Relaxed structures: P-3m1 La2O3(0001) on P-421m BaS3(101)

4 cells of La2O3(0001) on 1 of BaS3(101), with [1-100] along [010]; the film is strained by +2.4% and +1.1% in the plane and −2.1% along its normal. The learned potential PET-MAD placed the film on the substrate, for up to three pairs of terminations. DFT then relaxed up to 6 Å on each side of the interface, with the rest of the substrate held and the rest of the film rigid, and the same atoms of each slab alone.

The interface (12 Ba, 24 La, 36 O and 36 S atoms), relaxed in r2SCAN+rVV10:
108
Lattice="6.8689 0 0 0 8.0323 0 0 0 51.84" pbc="T T F"
S 4.629 2.552 6.55
Ba 3.442 7.825 7.383
S 2.286 4.747 7.817
S 0.056 7.42 7.85
S 5.658 5.816 8.128
S 3.501 3.094 8.196
Ba 6.809 2.901 8.877
S 1.192 7.954 9.51
S 4.672 0.553 10.203
Ba 3.422 5.653 10.729
S 2.189 2.691 11.437
S 6.86 5.264 11.463
S 3.411 1.046 11.778
S 5.638 3.614 11.787
Ba 0 0.601 12.507
S 1.231 5.719 13.063
S 4.665 6.453 13.731
Ba 3.434 3.538 14.287
S 2.204 0.525 15.007
S 0 3.091 15.026
S 5.638 1.456 15.348
S 3.434 6.923 15.329
Ba 0 6.475 16.068
S 1.231 3.561 16.624
S 4.665 4.294 17.291
Ba 3.434 1.38 17.848
S 0 0.932 18.587
S 2.204 6.399 18.567
S 3.434 4.765 18.89
S 5.638 7.33 18.909
Ba 0 4.317 19.628
S 1.231 1.403 20.185
S 4.665 2.136 20.852
Ba 3.434 7.254 21.409
S 6.849 6.815 22.088
S 2.203 4.248 22.155
S 3.439 2.604 22.463
S 5.632 5.169 22.453
Ba 6.857 2.218 23.222
S 1.246 7.299 23.656
S 4.59 0.008 24.402
Ba 3.479 5.033 24.966
S 2.197 2.167 25.716
S 0.026 4.732 25.829
S 3.421 0.537 26.049
Ba 0.023 0.073 26.514
S 5.629 3.236 26.539
S 1.425 5.356 27.251
O 6.658 0.366 28.982
O 3.189 6.44 29.168
O 3.115 2.392 29.36
La 4.322 0.396 29.829
La 4.204 4.409 29.757
La 0.861 2.352 29.861
O 6.556 4.394 30.014
La 0.947 6.428 30.007
O 1.95 0.368 31.235
O 5.437 2.083 31.325
O 2.284 4.536 31.31
O 5.38 6.728 31.344
La 6.668 4.421 32.719
La 6.587 0.41 32.79
La 3.248 2.417 32.766
La 3.254 6.424 32.789
O 0.932 2.454 33.339
O 4.411 4.407 33.387
O 0.907 6.397 33.356
O 4.286 0.426 33.486
O 6.658 0.41 35.195
O 3.224 2.418 35.195
O 6.658 4.426 35.195
O 3.224 6.434 35.195
La 4.357 0.41 35.824
La 0.923 2.418 35.824
La 4.357 4.426 35.824
La 0.923 6.434 35.824
O 2.076 0.409 37.277
O 5.51 2.417 37.277
O 2.076 4.425 37.277
O 5.51 6.433 37.277
La 6.667 0.41 38.731
La 3.232 2.418 38.731
La 6.667 4.426 38.731
La 3.232 6.434 38.731
O 4.365 0.409 39.362
O 0.93 2.418 39.362
O 4.365 4.426 39.362
O 0.93 6.434 39.362
O 6.671 0.411 41.125
O 3.236 2.419 41.125
O 6.671 4.427 41.125
O 3.236 6.435 41.125
La 4.364 0.409 41.772
La 0.929 2.417 41.772
La 4.364 4.425 41.772
La 0.929 6.433 41.772
O 2.1 0.415 43.227
O 5.534 2.424 43.227
O 2.1 4.432 43.227
O 5.534 6.44 43.227
La 6.718 0.407 44.734
La 3.284 2.415 44.734
La 6.718 4.423 44.734
La 3.284 6.431 44.734
O 4.415 0.408 45.321
O 0.981 2.416 45.321
O 4.415 4.424 45.321
O 0.981 6.432 45.321

The strained slab of P-3m1 La2O3(0001) alone (24 La and 36 O atoms), relaxed in r2SCAN+rVV10:
60
Lattice="6.8689 0 0 0 8.0323 0 0 0 30.24" pbc="T T F"
O 3.336 2.711 7.219
O 6.775 4.726 7.155
O 6.773 0.706 7.348
O 3.338 6.742 7.281
La 4.443 0.72 7.817
La 1.04 2.744 7.808
La 4.494 4.716 7.796
La 1.024 6.702 7.813
O 2.276 0.734 9.319
O 5.637 2.802 9.269
O 2.16 4.697 9.255
O 5.678 6.648 9.292
La 6.844 0.702 10.724
La 3.387 2.715 10.731
La 6.81 4.724 10.732
La 3.397 6.74 10.729
O 4.544 0.706 11.348
O 1.081 2.706 11.361
O 4.501 4.728 11.372
O 1.096 6.741 11.355
O 6.828 0.708 13.144
O 3.393 2.715 13.144
O 6.828 4.724 13.144
O 3.393 6.732 13.144
La 4.527 0.708 13.774
La 1.092 2.716 13.774
La 4.527 4.724 13.774
La 1.092 6.732 13.774
O 2.245 0.706 15.227
O 5.68 2.714 15.227
O 2.245 4.722 15.227
O 5.68 6.73 15.227
La 6.837 0.708 16.681
La 3.402 2.716 16.681
La 6.837 4.724 16.681
La 3.402 6.732 16.681
O 4.534 0.707 17.312
O 1.1 2.715 17.312
O 4.534 4.723 17.312
O 1.1 6.731 17.312
O 6.84 0.709 19.075
O 3.406 2.717 19.075
O 6.84 4.725 19.075
O 3.406 6.733 19.075
La 4.533 0.706 19.721
La 1.099 2.714 19.721
La 4.533 4.722 19.721
La 1.099 6.73 19.721
O 2.269 0.713 21.176
O 5.704 2.721 21.176
O 2.269 4.729 21.176
O 5.704 6.737 21.176
La 0.019 0.705 22.683
La 3.454 2.713 22.683
La 0.019 4.721 22.683
La 3.454 6.729 22.683
O 4.585 0.705 23.271
O 1.151 2.713 23.271
O 4.585 4.721 23.271
O 1.151 6.729 23.271
